Relaxed structures: Ta3NiS6

In Ta3NiS6, one Ni atom in 4 was replaced by Mn or Sn. All runs used one cell of 40 atoms, in which the atoms and the lattice relaxed.

Ta3NiS6 (P6322), spin-polarized, relaxed in PBEsol:
{"group": "P6_322", "cell": {"a": 5.704, "c": 11.683}, "sites": [["Ni", "2c", "1/3", "2/3", 0.25], ["S", "12i", 0.002, 0.3327, 0.8663], ["Ta", "2a", 0, 0, 0], ["Ta", "4f", "1/3", "2/3", 0.5021]]}

Ta3NiS6 (P6322), spin-polarized, relaxed in HSE06:
{"group": "P6_322", "cell": {"a": 5.746, "c": 12.205}, "sites": [["Ni", "2c", "1/3", "2/3", 0.25], ["S", "12i", 0.0006, 0.3329, 0.1275], ["Ta", "2a", 0, 0, 0], ["Ta", "4f", "1/3", "2/3", 0.5028]]}

Mn substituting for Ni in Ta3NiS6 (P6322), 1 in 4, spin-polarized, relaxed in PBEsol (doubtful: the run may have ended in a false, metastable or unconverged electronic or spin state):
{"group": "P312", "cell": {"a": 5.691, "c": 23.293}, "sites": [["Mn", "1c", "1/3", "2/3", 0], ["Ni", "1d", "1/3", "2/3", 0.5], ["Ni", "2i", "2/3", "1/3", 0.2494], ["S", "6l", 0.0025, 0.3329, 0.3071], ["S", "6l", 0.0039, 0.3371, 0.9448], ["S", "6l", 0.3309, 0.0002, 0.8101], ["S", "6l", 0.3328, 0.0023, 0.4416], ["Ta", "2g", 0, 0, 0.1219], ["Ta", "2g", 0, 0, 0.3744], ["Ta", "2h", "1/3", "2/3", 0.1242], ["Ta", "2h", "1/3", "2/3", 0.3734], ["Ta", "2i", "2/3", "1/3", 0.1209], ["Ta", "2i", "2/3", "1/3", 0.3754]]}

Mn substituting for Ni in Ta3NiS6 (P6322), 1 in 4, spin-polarized, relaxed in r2SCAN (doubtful):
{"group": "P312", "cell": {"a": 5.776, "c": 24.353}, "sites": [["Mn", "1c", "1/3", "2/3", 0], ["Ni", "1d", "1/3", "2/3", 0.5], ["Ni", "2i", "2/3", "1/3", 0.2533], ["S", "6l", 0.0001, 0.3329, 0.8058], ["S", "6l", 0.0005, 0.3329, 0.4407], ["S", "6l", 0.3323, 0.0017, 0.9337], ["S", "6l", 0.333, 0.0006, 0.3129], ["Ta", "2g", 0, 0, 0.1308], ["Ta", "2g", 0, 0, 0.3768], ["Ta", "2h", "1/3", "2/3", 0.1314], ["Ta", "2h", "1/3", "2/3", 0.3755], ["Ta", "2i", "2/3", "1/3", 0.1295], ["Ta", "2i", "2/3", "1/3", 0.3781]]}

Sn substituting for Ni in Ta3NiS6 (P6322), 1 in 4, spin-polarized, relaxed in PBEsol:
{"group": "P312", "cell": {"a": 5.712, "c": 24.755}, "sites": [["Ni", "1d", "1/3", "2/3", 0.5], ["Ni", "2i", "2/3", "1/3", 0.2643], ["S", "6l", 0.0022, 0.3328, 0.3191], ["S", "6l", 0.0024, 0.3333, 0.7905], ["S", "6l", 0.3326, 0.0017, 0.9163], ["S", "6l", 0.3328, 0.0021, 0.4452], ["Sn", "1c", "1/3", "2/3", 0], ["Ta", "2g", 0, 0, 0.1475], ["Ta", "2g", 0, 0, 0.3822], ["Ta", "2h", "1/3", "2/3", 0.1476], ["Ta", "2h", "1/3", "2/3", 0.3812], ["Ta", "2i", "2/3", "1/3", 0.1466], ["Ta", "2i", "2/3", "1/3", 0.3831]]}

Sn substituting for Ni in Ta3NiS6 (P6322), 1 in 4, spin-polarized, relaxed in r2SCAN:
{"group": "P312", "cell": {"a": 5.777, "c": 25.297}, "sites": [["Ni", "1d", "1/3", "2/3", 0.5], ["Ni", "2i", "2/3", "1/3", 0.2627], ["S", "6l", 0.0004, 0.333, 0.7942], ["S", "6l", 0.0006, 0.333, 0.4428], ["S", "6l", 0.3323, 0.0006, 0.9171], ["S", "6l", 0.3329, 0.0005, 0.3198], ["Sn", "1c", "1/3", "2/3", 0], ["Ta", "2g", 0, 0, 0.1449], ["Ta", "2g", 0, 0, 0.3813], ["Ta", "2h", "1/3", "2/3", 0.1453], ["Ta", "2h", "1/3", "2/3", 0.38], ["Ta", "2i", "2/3", "1/3", 0.1437], ["Ta", "2i", "2/3", "1/3", 0.3826]]}

Sn substituting for Ni in Ta3NiS6 (P6322), 1 in 4, spin-polarized, relaxed in HSE06:
{"group": "P312", "cell": {"a": 5.753, "c": 25.604}, "sites": [["Ni", "1d", "1/3", "2/3", 0.5], ["Ni", "2i", "2/3", "1/3", 0.2618], ["S", "6l", 0.0002, 0.3331, 0.7965], ["S", "6l", 0.0007, 0.333, 0.4416], ["S", "6l", 0.3321, 0.0003, 0.9178], ["S", "6l", 0.3329, 0.0007, 0.3202], ["Sn", "1c", "1/3", "2/3", 0], ["Ta", "2g", 0, 0, 0.1432], ["Ta", "2g", 0, 0, 0.3809], ["Ta", "2h", "1/3", "2/3", 0.1435], ["Ta", "2h", "1/3", "2/3", 0.3796], ["Ta", "2i", "2/3", "1/3", 0.1419], ["Ta", "2i", "2/3", "1/3", 0.3822]]}
